Relaxed surfaces of CaSrI4 (P212121)

Miller indices refer to the conventional cell with roughly a = 14.8 Å, b = 8.2 Å, c = 7.7 Å. A slab's termination, or an adsorbate's site, needn't be the most stable one. Unless it was free, the lattice is the bulk crystal's, which may come from another functional.

A (101) slab (8 Ca, 32 I and 8 Sr atoms), relaxed in r2SCAN+rVV10 with the first 20 atoms held:
48
Lattice="8.0845 0 0 0 16.8172 0 0 0 28.1528" pbc="T T F"
Sr 3.595 4.062 11.599
I 1.873 9.783 12.101
I 1.862 1.249 12.179
I 4.954 6.954 12.209
I 6.211 2.251 12.559
I 6.222 10.667 12.706
I 3.236 13.529 12.696
Ca 4.457 16.404 13.107
I 7.172 14.84 13.21
Ca 7.669 7.763 13.552
Ca 3.627 10.856 14.6
I 3.13 3.779 14.942
Ca 0.415 2.215 15.046
I 2.18 7.952 15.446
I 7.278 5.09 15.457
I 2.169 16.368 15.594
I 0.912 11.665 15.944
I 5.904 0.553 15.973
I 5.915 8.836 16.052
Sr 7.638 14.557 16.554
I 3.148 7.038 8.26
I 2.07 3.11 8.541
I 2.126 11.476 8.529
Ca 0.444 5.785 8.783
I 6.048 12.31 8.792
I 5.977 4.011 8.86
I 7.304 8.504 8.862
I 0.883 15.264 9.168
Ca 3.623 13.903 9.498
Sr 7.724 1.424 9.771
Sr 4.442 9.44 9.931
I 4.867 16.598 9.864
Sr 0.248 12.539 11.087
I 0.742 5.496 11.833
I 4.784 13.123 16.32
Sr 4.29 6.08 17.066
Sr 0.4 9.179 18.222
I 0.825 2.021 18.289
Sr 3.681 0.378 18.382
Ca 7.665 4.716 18.655
I 4.925 3.355 18.984
I 3.262 10.115 19.291
I 1.935 14.608 19.293
I 2.006 6.309 19.361
Ca 4.487 12.834 19.37
I 6.169 7.143 19.624
I 6.112 15.509 19.611
I 7.19 11.581 19.893

A (101) slab (8 Ca, 32 I and 8 Sr atoms), relaxed in r2SCAN+rVV10 with the first 22 atoms held:
48
Lattice="8.0845 0 0 0 16.8172 0 0 0 28.0826" pbc="T T F"
I 3.13 3.779 11.457
Ca 0.415 2.215 11.561
I 7.278 5.09 11.971
I 2.18 7.952 11.961
I 2.169 16.368 12.108
I 5.904 0.553 12.488
I 0.912 11.665 12.458
I 5.915 8.836 12.566
Sr 7.638 14.557 13.068
I 4.849 12.836 13.24
Sr 4.489 5.933 13.482
Sr 0.447 9.083 14.6
I 0.806 2.179 14.842
Sr 3.595 0.458 15.014
I 1.873 6.179 15.516
I 4.954 3.351 15.624
I 1.862 14.463 15.594
I 6.211 15.465 15.974
I 6.222 7.064 16.122
I 3.236 9.925 16.111
Ca 4.457 12.801 16.522
I 7.172 11.236 16.626
I 0.899 5.455 7.967
I 2.174 1.058 8.317
Sr 3.689 3.949 8.322
I 2.049 9.587 8.493
I 5.034 6.722 8.827
I 6.336 2.079 8.882
I 6.093 10.405 8.856
Sr 0.517 12.236 9.169
I 3.436 13.531 9.312
I 7.224 14.99 9.729
Ca 7.786 7.584 9.839
Ca 4.461 16.53 9.819
Ca 3.829 10.639 10.99
Ca 7.871 4.377 17.092
Ca 3.744 7.432 18.243
Ca 0.419 15.302 18.263
I 3.181 0.026 18.354
I 7.478 1.485 18.77
Sr 4.559 2.779 18.914
I 2.051 4.611 19.227
I 2.294 12.937 19.201
I 0.992 8.293 19.255
I 6.092 5.429 19.589
Sr 7.731 11.066 19.761
I 6.217 13.957 19.766
I 4.941 9.56 20.116

A (211) slab (12 Ca, 48 I and 12 Sr atoms), relaxed in r2SCAN+rVV10 with the first 24 atoms held:
72
Lattice="11.2233 0 0 -0.4239 18.6547 0 0 0 28.5521" pbc="T T F"
I 6.622 16.373 12.181
I 3.97 0.409 12.815
I 5.127 4.98 12.845
I 2.761 14.36 12.775
I 9.742 9.694 12.873
I 9.725 1.409 13.381
I 9.715 13.59 13.551
I 3.987 10.514 13.676
Ca 1.013 11.742 13.782
Sr 9.29 16.777 14.05
Sr 6.478 2.251 14.068
Sr 7.233 11.408 14.295
Ca 3.576 7.259 14.371
Ca 1.475 1.85 14.531
Ca 4.311 16.458 14.542
Sr 9.821 6.874 14.814
I 1.265 4.967 14.944
I 6.766 8.161 15.034
I 1.122 17.345 15.225
I 1.121 8.931 15.656
I 5.701 13.903 15.712
I 6.767 18.156 15.793
I 8.01 4.304 16.073
I 3.996 2.141 16.371
I 1.103 1.029 7.73
I 7.979 17.599 8.224
I 9.29 3.99 8.253
I 10.654 8.394 8.342
I 4.129 13.036 8.341
I 4.039 4.659 8.642
I 9.424 13.563 8.655
I 3.832 16.904 9.041
Ca 6.547 15.14 9.347
Sr 3.664 1.462 9.615
Sr 0.596 5.613 9.601
Ca 10.045 1.098 9.807
I 6.658 8.355 9.827
Sr 1.438 14.741 9.763
Ca 9.195 10.587 9.888
Ca 6.838 5.106 10.088
Sr 4.117 10.367 10.37
I 1.036 11.535 10.574
I 6.87 1.994 10.651
I 6.723 12.234 11.167
I -0.203 17.18 11.176
I 1.31 2.933 11.351
I 2.334 7.682 11.487
I 9.339 5.593 11.907
I 1.388 12.917 16.622
I 9.452 15.627 17.258
I 11.035 1.714 17.363
I 4.156 6.364 17.354
I 8.384 10.959 17.355
I 3.999 16.733 17.997
I 9.716 7.149 18.144
Ca 6.708 8.124 18.184
Sr 3.992 13.506 18.607
Ca 9.348 3.939 18.831
Sr 1.641 8.089 18.821
Ca 10.277 13.007 18.834
Sr 0.747 17.624 18.761
I 4.392 10.125 18.892
Ca 7.181 17.152 18.904
Sr 4.27 3.477 19.313
I 7.133 1.725 19.39
I 1.221 4.975 19.958
I 6.889 14.175 20.014
I 6.779 5.668 20.245
I 0.184 10.531 20.292
I 1.289 14.627 20.302
I 2.858 0.98 20.663
I 9.46 17.709 20.808

A (001) slab (8 Ca, 32 I and 8 Sr atoms), relaxed in r2SCAN+rVV10 with the first 28 atoms held:
48
Lattice="8.0845 0 0 0 14.9069 0 0 0 32.4009" pbc="T T F"
Sr 0.447 9.109 12.075
Ca 4.457 13.293 12.057
Sr 4.489 5.798 12.542
Ca 0.415 1.614 12.56
I 7.172 11.955 12.873
I 3.236 10.554 13.024
I 5.904 0.569 14.151
I 1.873 6.959 14.23
I 2.169 14.412 14.278
I 6.222 8.023 14.358
I 0.806 3.101 15.485
I 4.954 4.501 15.636
Ca 3.627 9.067 15.949
Sr 7.638 13.252 15.967
Sr 3.595 1.655 16.434
Ca 7.669 5.84 16.452
I 0.912 10.406 16.765
I 4.849 11.806 16.916
I 2.18 6.884 18.043
I 6.211 0.495 18.123
I 5.915 7.948 18.17
I 1.862 14.338 18.25
I 7.278 4.353 19.377
I 3.13 2.952 19.528
Ca 4.457 13.293 19.841
Sr 0.447 9.109 19.859
Ca 0.415 1.614 20.344
Sr 4.489 5.798 20.326
I 5.166 4.582 8.023
I 1.039 2.95 8.11
Sr 3.885 1.875 9.089
Ca 7.821 5.46 9.213
I 2.3 14.072 10.083
I 2.231 7.048 10.155
I 6.168 7.963 10.202
I 6.447 0.253 10.286
I 7.321 4.366 12.02
I 3.196 2.885 12.061
I 7.238 12.022 20.34
I 3.279 10.541 20.381
I 2.405 14.654 22.115
I 2.126 6.944 22.199
I 6.273 7.859 22.245
I 6.342 0.835 22.318
Ca 3.778 9.447 23.188
Sr 7.927 13.031 23.312
I 5.081 11.957 24.29
I 1.124 10.325 24.377

A (100) slab (4 Ca, 16 I and 4 Sr atoms), relaxed in r2SCAN+rVV10:
24
Lattice="7.7847 0 0 0 8.0845 0 0 0 29.0553" pbc="T T F"
I 1.076 5.333 7.64
I 4.859 7.211 7.723
Sr 6.122 4.672 9.208
Ca 2.288 7.507 9.39
I 0.031 1.88 10.172
I 3.837 2.231 10.189
I 3.998 5.864 11.5
I 0.172 6.233 11.507
Sr 5.666 0.493 12.418
Ca 1.736 3.589 12.414
I 2.552 0.899 13.746
I 6.582 3.254 13.856
I 2.69 4.831 15.2
I 6.444 7.186 15.31
Ca 5.629 4.496 16.641
Sr 1.773 7.592 16.637
I 4.064 1.852 17.548
I 0.106 2.22 17.555
I 7.729 5.853 18.866
I 3.923 6.204 18.884
Ca 6.181 0.578 19.665
Sr 2.229 3.413 19.847
I 0.967 0.873 21.332
I 4.968 2.751 21.415

A (110) slab (8 Ca, 32 I and 8 Sr atoms), relaxed in r2SCAN+rVV10 with the first 20 atoms held:
48
Lattice="7.7847 0 0 0 16.958 0 0 0 28.8128" pbc="T T F"
Sr 5.605 5.31 12.031
I 6.403 2.16 12.193
I 7.761 7.88 12.26
I 3.789 8.092 12.494
I 7.681 15.418 12.757
I 3.869 15.63 12.992
I 2.511 4.392 13.058
Sr 1.713 1.242 13.221
I 1.381 11.509 13.797
Sr 6.072 10.147 14.006
Ca 1.695 6.863 14.807
I 6.554 5.369 15.172
Ca 6.09 15.738 15.537
I 3.996 1.388 15.768
I 5.123 12.748 15.769
I 0.024 1.469 16.073
I 3.916 8.937 16.285
I 0.103 9.018 16.59
I 1.23 14.617 16.59
Ca 2.198 11.627 16.821
I 6.54 1.576 8.128
I 4.569 9.23 8.303
I 3.867 14.303 8.532
Ca 5.908 11.945 8.796
I 7.706 14.532 8.864
I 7.346 5.973 9.025
I 3.504 5.045 9.233
I 0.917 10.7 9.435
Ca 0.853 3.291 9.477
Ca 2.156 7.82 9.775
I 2.629 0.94 10.086
Ca 5.625 16.46 10.26
Sr 2.045 13.398 11.13
I 5.095 12.071 11.677
I 2.807 5.057 17.057
Ca 5.696 3.486 17.666
Sr 2.144 0.434 18.512
I 5.242 16.11 18.538
Sr 5.515 9.123 19.151
I 6.59 6.081 19.298
Sr 6.97 13.642 19.312
I 4.07 12.031 19.493
I 7.743 2.396 19.902
I 0.439 10.837 19.881
Sr 1.8 5.091 20.07
I 3.943 2.678 20.181
I 3.131 7.842 20.945
I 1.357 15.335 20.857

A (210) slab (8 Ca, 32 I and 8 Sr atoms), relaxed in r2SCAN+rVV10 with the first 20 atoms held:
48
Lattice="7.7847 0 0 0 21.9921 0 0 0 24.6726" pbc="T T F"
Ca 1.695 6.625 10.501
Sr 2.18 17.57 10.51
Sr 1.713 0.793 10.817
Ca 2.198 11.785 10.869
I 5.274 16.348 11.148
I 3.916 9.066 11.23
I 6.554 5.329 11.33
I 7.681 20.003 11.277
I 3.869 20.28 11.43
I 0.103 9.241 11.493
I 3.996 1.755 13.18
I 7.761 12.709 13.242
I 2.662 5.667 13.343
I 0.024 1.93 13.443
I 3.789 12.985 13.395
I 1.381 16.64 13.524
Ca 6.09 21.204 13.804
Sr 5.605 10.203 13.856
Ca 5.587 4.371 14.171
Sr 6.072 15.418 14.162
I 3.958 17.509 7.642
I 0.015 6.626 7.761
I 3.849 7.121 7.889
I 0.023 18.127 7.863
I 2.912 21.675 7.888
I 1.226 10.807 8.04
Sr 5.528 4.383 8.502
Ca 6.22 15.484 8.48
Sr 6.151 9.397 8.715
Ca 5.488 20.196 8.76
I 6.657 1.278 8.994
I 5.006 12.569 9.095
I 2.527 3.718 9.598
I 1.197 14.576 9.652
I 5.09 18.412 15.021
I 6.419 7.278 15.074
I 1.113 20.419 15.577
I 2.764 9.718 15.679
Ca 1.596 12.792 15.913
Sr 2.259 1.599 15.958
Sr 1.636 6.613 16.171
Ca 2.327 17.504 16.193
I 5.119 0.189 16.632
I 7.741 3.875 16.783
I 6.805 11.313 16.785
I 3.915 14.861 16.81
I 3.907 4.37 16.912
I 0.066 15.479 17.03

A (010) slab (8 Ca, 32 I and 8 Sr atoms), relaxed in r2SCAN+rVV10 with the first 20 atoms held:
48
Lattice="7.7847 0 0 0 14.9069 0 0 0 31.8869" pbc="T T F"
I 6.403 2.952 13.01
I 5.123 10.554 13.116
Sr 1.713 1.655 13.475
Ca 2.198 9.067 13.507
Ca 6.09 13.293 14.337
Sr 5.605 5.798 14.369
I 1.23 11.806 14.729
I 2.511 4.501 14.835
I 3.996 0.569 15.785
I 7.761 7.948 15.796
I 0.024 0.495 16.091
I 3.789 8.023 16.102
I 5.274 11.955 17.052
I 6.554 4.353 17.158
Ca 1.695 5.84 17.549
Sr 2.18 13.252 17.518
Ca 5.587 1.614 18.38
Sr 6.072 9.109 18.411
I 2.662 3.101 18.771
I 1.381 10.406 18.877
I 4.218 0.403 7.879
I 0.382 7.827 7.967
I 4.79 11.091 8.327
I 6.776 3.925 8.774
Sr 2.628 13.099 9.492
Ca 1.326 5.607 9.709
Ca 5.533 1.642 10.314
Sr 6.213 9.071 10.268
I 2.741 3.091 10.743
I 1.283 10.539 10.942
I 0.024 14.477 11.346
I 3.864 7.024 11.522
I 0.058 6.872 12.203
I 3.965 14.36 12.163
I 3.82 6.907 19.724
I 7.727 14.325 19.684
I 3.921 14.477 20.365
I 7.76 7.023 20.541
I 6.502 3.085 20.945
I 5.044 10.544 21.144
Sr 1.571 1.618 21.619
Ca 2.252 9.096 21.573
Ca 6.459 13.061 22.178
Sr 5.157 5.646 22.395
I 1.009 11.378 23.113
I 2.995 3.638 23.56
I 7.403 0.374 23.92
I 3.567 7.856 24.008

A (111) slab (8 Ca, 32 I and 8 Sr atoms), relaxed in r2SCAN+rVV10 with the first 20 atoms held:
48
Lattice="11.2233 0 0 5.3997 15.9267 0 0 0 26.1377" pbc="T T F"
I 15.114 14.803 11.204
Ca 4.311 1.907 11.348
I 3.918 10.873 11.649
I 1.122 2.95 11.754
I 3.572 6.584 11.882
Ca 6.413 13.094 11.945
I 6.767 3.888 12.07
I 9.386 11.886 12.189
Sr 12.633 12.918 12.531
I 10.527 6.342 12.949
I 11.1 15.711 13.189
Ca 8.976 8.959 13.772
I 9.369 1.948 14.206
I 12.165 10.01 14.154
Sr 3.998 8.714 14.305
I 6.622 15.114 14.354
I 3.901 3.066 14.468
I 6.521 10.925 14.534
Sr 11.877 4.067 14.89
I 6.665 6.92 14.966
I 4.853 8.075 7.497
Ca 14.613 10.396 8.73
I 6.369 11.928 8.749
I 3.459 4.036 8.822
I 9.454 4.837 8.975
I 11.956 8.531 9.019
I 12.229 12.504 9.034
I 6.525 1.159 9.213
Sr 9.406 10.704 9.223
Sr 6.018 5.898 9.626
Ca 12.261 5.659 10.303
I 8.063 15.3 10.395
Sr 9.155 2.069 10.808
I 7.643 8.496 10.931
Ca 7.104 3.8 15.369
I 13.816 13.471 15.531
Sr 3.925 0.251 16.002
I 2.298 6.595 16.077
Ca 15.592 15.925 16.52
I 9.451 4.795 17.003
Ca 12.149 11.175 16.954
I 9.515 9.327 17.061
I 6.834 1.264 17.262
I 1.303 1.857 17.401
I 9.829 13.278 17.527
I 3.813 10.08 17.583
Sr 6.949 11.472 17.625
I 5.426 14.027 18.717

A (011) slab (8 Ca, 32 I and 8 Sr atoms), relaxed in r2SCAN+rVV10 with the first 14 atoms held:
48
Lattice="11.2233 0 0 0 14.9069 0 0 0 26.9846" pbc="T T F"
I 10.139 10.406 11.728
I 7.089 4.353 12.417
Ca 1.437 9.067 13.023
I 4.325 0.569 13.308
I 6.125 11.955 13.266
Sr 1.078 1.655 13.351
I 10.165 6.884 13.528
I 9.793 14.338 13.457
Sr 7.657 9.109 13.634
I 2.611 4.501 13.718
I 4.41 8.023 13.677
Ca 7.298 1.614 13.961
I 1.646 11.806 14.567
I 9.82 2.952 15.257
I 10.041 0.368 7.61
I 4.125 14.686 7.702
I 8.271 4.633 7.968
Sr 6.759 1.853 8.061
Ca 1.605 1.426 8.719
I 7.043 11.915 8.878
I 3.951 3.533 8.997
Sr 9.564 13.255 10.299
I 1.267 6.937 10.398
I 7.088 7.871 10.511
Ca 4.764 13.025 10.638
I 10.998 2.995 10.714
Ca 9.398 5.75 10.667
I 3.127 10.464 10.657
I 1.572 14.175 10.843
I 7.174 0.545 10.867
Sr 4.387 5.96 11.205
Sr 4.349 13.413 15.78
I 7.163 6.721 16.142
I 1.562 7.999 16.117
I 5.608 3.01 16.328
Ca 3.971 5.572 16.346
I 8.961 10.449 16.27
Ca 10.561 13.204 16.317
I 1.648 0.418 16.474
I 7.469 14.39 16.587
Sr 10.394 5.802 16.686
I 4.784 10.987 17.988
I 1.692 4.462 18.107
Ca 7.13 8.88 18.266
Sr 1.977 9.307 18.924
I 0.464 12.087 19.017
I 4.61 7.233 19.283
I 9.917 7.821 19.375

A (301) slab (12 Ca, 48 I and 12 Sr atoms), relaxed in r2SCAN+rVV10 with the first 24 atoms held:
72
Lattice="8.0845 0 0 0 27.7062 0 0 0 27.4569" pbc="T T F"
I 1.873 10.326 11.907
Ca 4.457 22.129 11.888
I 1.862 24.032 11.912
I 0.912 16.606 11.988
Ca 7.669 7.852 12.159
I 7.278 4.586 12.479
Sr 0.447 13.3 12.559
I 6.211 24.711 12.741
Sr 3.595 26.759 12.81
I 6.222 10.791 12.872
I 4.849 17.232 13.249
I 0.806 0.631 13.518
I 2.18 7.072 13.895
Sr 7.638 18.81 13.957
I 2.169 20.858 14.027
Sr 4.489 4.563 14.209
I 3.236 13.278 14.289
Ca 3.627 10.012 14.609
I 4.954 1.257 14.78
I 5.915 7.537 14.861
I 5.904 21.538 14.855
Ca 0.415 23.441 14.879
I 7.172 14.158 15.388
I 3.13 24.849 15.568
I 2.461 3.46 6.912
I 0.618 22.516 7.322
I 6.35 12.293 7.511
I 1.833 16.843 7.522
I 5.892 17.442 8.246
I 6.457 3.552 8.489
Ca 7.619 14.916 8.5
Sr 0.372 19.574 8.51
Ca 4.019 1.66 8.71
Sr 3.768 5.591 8.936
I 4.604 23.59 9.06
I 1.024 6.983 9.51
I 1.732 27.451 9.481
I 2.116 13.579 9.616
Sr 7.576 24.313 9.723
I 5.292 8.165 10.035
Sr 4.548 11.398 10.118
I 3.162 19.828 10.116
I 5.88 27.657 10.379
Ca 3.641 16.755 10.452
Ca 0.062 2.113 10.862
I 5.822 14.305 10.961
I 7.205 20.84 11.154
I 3.089 3.338 11.251
I 0.816 10.121 15.806
I 1.783 3.673 15.861
I 1.97 17.321 15.877
Ca 7.664 1.244 16.534
Ca 4.405 15.219 16.536
I 7.192 25.849 16.537
I 6.021 18.055 17.013
I 6.226 4.294 17.082
Sr 0.504 7.051 17.17
I 4.697 10.809 17.299
Sr 3.348 20.353 17.329
I 0.666 22.066 17.604
Sr 7.592 11.946 18.122
Ca 3.639 2.974 18.283
Sr 4.463 25.782 18.298
Ca 0.353 16.503 18.37
I 1.94 0.399 18.461
I 2.146 13.987 18.464
I 4.722 22.758 19.112
I 5.892 0.958 19.226
I 2.533 5.578 19.319
I 6.071 14.661 19.297
I 7.903 9.026 19.572
I 2.198 18.445 19.763

A (310) slab (12 Ca, 48 I and 12 Sr atoms), relaxed in r2SCAN+rVV10 with the first 38 atoms held:
72
Lattice="7.7847 0 0 0 28.4684 0 0 0 30.0581" pbc="T T F"
I 1.381 9.67 11.933
I 6.554 26.617 11.957
Sr 1.713 22.067 12.327
I 7.761 5.758 12.413
I 3.789 6.058 12.511
Sr 6.072 8.594 12.795
I 1.23 13.757 12.801
I 5.123 11.727 13.023
Sr 2.18 16.89 13.03
I 7.681 19.425 13.314
I 3.869 19.726 13.411
Sr 5.605 3.417 13.498
I 5.274 15.814 13.891
I 2.662 27.335 13.868
Ca 2.198 11.282 14.495
I 3.996 23.465 14.461
I 0.024 23.688 14.685
I 2.511 3.134 14.847
Ca 5.587 26.223 14.93
Ca 1.695 6.148 15.128
I 6.403 0.769 15.211
I 3.916 8.683 15.373
I 0.103 8.906 15.597
Ca 6.09 21.09 15.563
I 6.554 5.036 16.19
I 1.381 16.557 16.167
Sr 1.713 0.486 16.56
I 7.761 12.645 16.647
I 3.789 12.946 16.744
Sr 6.072 15.482 17.028
I 1.23 20.644 17.035
I 5.123 18.615 17.257
Sr 2.18 23.777 17.263
I 7.681 26.313 17.548
I 3.869 26.613 17.645
Sr 5.605 10.304 17.731
I 2.662 5.755 18.101
I 5.274 22.702 18.125
I 1.046 3.123 7.719
I 0.008 27.239 8.173
I 3.849 27.715 8.211
Sr 6.115 1.666 8.742
I 4.865 4.673 8.793
Sr 5.56 25.157 9.359
I 2.896 20.346 9.682
I 3.973 16.215 10.238
Ca 2.272 4.06 10.328
I 0.032 16.883 10.347
I 6.646 22.177 10.451
I 2.542 24.647 10.503
Ca 5.493 19.117 10.815
Ca 1.776 27.682 10.775
I 3.982 1.605 11.307
I 0.161 1.904 11.508
Ca 6.242 14.432 11.478
I 4.054 1.998 18.551
Ca 2.35 17.939 18.58
I 0.09 2.298 18.751
Ca 1.601 13.254 19.243
Ca 5.668 4.689 19.283
I 6.435 7.724 19.555
I 2.753 10.194 19.607
I 3.925 15.489 19.711
Ca 6.164 28.312 19.73
I 0.08 16.157 19.82
I 6.788 12.025 20.377
Sr 1.668 7.215 20.699
Sr 2.223 2.236 21.316
I 0.973 27.698 21.265
I 7.741 4.656 21.847
I 3.9 5.132 21.885
I 4.938 0.779 22.339
